Relaxed structures: I41/amd Sn(110) on Fm-3m Rh(111)

6 cells of Sn(110) on 12 of Rh(111), with [1-10] along [01-1]; the film is strained by −2.5% and −2.7% in the plane and +2.2% along its normal. The learned potential PET-MAD placed the film on the substrate, for up to three pairs of terminations. DFT then relaxed up to 6 Å on each side of the interface, with the rest of the substrate held and the rest of the film rigid, and the same atoms of each slab alone.

The interface (Rh72Sn36), relaxed in r2SCAN+rVV10:
108
Lattice="-4.0247 -6.971 0 8.0494 -4.6473 0 0 0 38.4" pbc="T T F"
Rh 1.344 -8.521 7.383
Rh 4.027 -8.521 7.383
Rh -2.681 -6.197 7.383
Rh 0.002 -6.197 7.383
Rh 2.685 -6.197 7.383
Rh 5.368 -6.197 7.383
Rh -1.339 -3.873 7.383
Rh 1.344 -3.873 7.383
Rh 4.027 -3.873 7.383
Rh 6.71 -3.873 7.383
Rh 0.002 -1.55 7.383
Rh 2.685 -1.55 7.383
Rh 4.026 -10.071 9.522
Rh 0.001 -7.748 9.522
Rh 2.684 -7.748 9.522
Rh 5.367 -7.748 9.522
Rh -1.341 -5.424 9.522
Rh 1.342 -5.424 9.522
Rh 4.026 -5.424 9.522
Rh 6.709 -5.424 9.522
Rh 0.001 -3.1 9.522
Rh 2.684 -3.1 9.522
Rh 5.367 -3.1 9.522
Rh 1.342 -0.777 9.522
Rh 0.006 -9.29 11.685
Rh 2.689 -9.29 11.685
Rh -4.019 -6.966 11.685
Rh -1.336 -6.966 11.685
Rh 1.347 -6.966 11.685
Rh 4.031 -6.966 11.685
Rh -2.677 -4.643 11.685
Rh 0.006 -4.643 11.685
Rh 2.689 -4.643 11.685
Rh 5.372 -4.643 11.685
Rh -1.336 -2.319 11.685
Rh 1.347 -2.319 11.685
Rh 2.681 -10.839 13.889
Rh -1.34 -8.509 13.894
Rh 1.342 -8.512 13.881
Rh 4.027 -8.514 13.874
Rh -2.684 -6.191 13.866
Rh -0.007 -6.189 13.873
Rh 2.681 -6.193 13.88
Rh 5.363 -6.182 13.873
Rh -1.342 -3.859 13.878
Rh 1.345 -3.87 13.87
Rh 4.023 -3.86 13.867
Rh 0.001 -1.543 13.881
Rh 4.035 -10.074 16.047
Rh 5.38 -7.721 16.049
Rh -1.342 -5.413 16.049
Rh 1.337 -5.434 16.047
Rh 0.015 -3.097 16.048
Rh -2.683 -7.721 16.063
Rh 0.012 -7.739 16.084
Rh 2.692 -7.748 16.053
Rh 4.028 -5.405 16.054
Rh 6.716 -5.42 16.074
Rh 2.697 -3.095 16.051
Rh 5.354 -3.098 16.061
Rh 2.685 -9.346 18.179
Rh 5.363 -9.254 18.209
Rh 4.068 -6.955 18.215
Rh 0.016 -4.676 18.22
Rh 2.659 -4.661 18.211
Rh 1.39 -2.285 18.18
Rh 0.016 -9.291 18.333
Rh -4.01 -6.975 18.336
Rh -1.342 -6.952 18.281
Rh 1.408 -6.958 18.297
Rh 5.363 -4.641 18.284
Rh -1.306 -2.372 18.276
Sn 3.12 -8.12 20.384
Sn -2.614 -5.889 20.43
Sn 3.794 -4.004 20.441
Sn 0.542 -3.291 20.385
Sn 0.05 -7.539 20.459
Sn 6.456 -5.646 20.454
Sn 1.878 -5.718 22.511
Sn 4.698 -7.12 22.634
Sn 1.389 -9.84 22.659
Sn -0.961 -4.329 22.661
Sn 2.389 -1.621 22.664
Sn 7.929 -4.58 22.789
Sn 1.513 -7.748 24.743
Sn -1.165 -6.397 24.749
Sn 4.941 -5.077 24.747
Sn 2.268 -3.706 24.749
Sn 4.2 -9.297 24.753
Sn -0.434 -2.17 24.76
Sn 2.552 -10.761 26.817
Sn -0.132 -9.212 26.817
Sn 5.905 -8.05 26.817
Sn -2.815 -7.663 26.817
Sn 3.222 -6.501 26.817
Sn 0.539 -4.952 26.817
Sn 2.886 -8.629 28.985
Sn 0.203 -7.08 28.985
Sn 6.24 -5.918 28.985
Sn -2.48 -5.531 28.985
Sn 3.557 -4.369 28.985
Sn 0.874 -2.82 28.985
Sn 3.893 -11.535 31.035
Sn 1.21 -9.986 31.035
Sn -1.473 -8.437 31.035
Sn 4.564 -7.275 31.035
Sn 1.881 -5.726 31.035
Sn -0.802 -4.177 31.035

The strained slab of I41/amd Sn(110) alone (Sn36), relaxed in r2SCAN+rVV10:
36
Lattice="-4.0247 -6.971 0 8.0494 -4.6473 0 0 0 24" pbc="T T F"
Sn 3.238 -9.266 6.754
Sn 0.556 -7.715 6.756
Sn 6.592 -6.555 6.754
Sn -2.128 -6.168 6.755
Sn 3.909 -5.005 6.755
Sn 1.227 -3.455 6.756
Sn 4.339 -7.408 8.772
Sn 1.657 -5.857 8.774
Sn 7.693 -4.697 8.772
Sn -1.027 -4.309 8.773
Sn 5.01 -3.147 8.773
Sn 2.328 -1.598 8.774
Sn 4.637 -9.769 10.968
Sn 1.954 -8.22 10.969
Sn -0.729 -6.67 10.969
Sn 5.308 -5.508 10.968
Sn 2.625 -3.959 10.968
Sn -0.058 -2.41 10.968
Sn 2.542 -10.753 13.029
Sn -0.141 -9.204 13.029
Sn 5.896 -8.042 13.029
Sn -2.824 -7.655 13.029
Sn 3.213 -6.493 13.029
Sn 0.53 -4.944 13.029
Sn 2.877 -8.621 15.198
Sn 0.194 -7.072 15.198
Sn 6.231 -5.91 15.198
Sn -2.489 -5.523 15.198
Sn 3.548 -4.361 15.198
Sn 0.865 -2.812 15.198
Sn 3.884 -11.527 17.247
Sn 1.201 -9.977 17.247
Sn -1.482 -8.428 17.247
Sn 4.555 -7.267 17.247
Sn 1.872 -5.718 17.247
Sn -0.811 -4.168 17.247
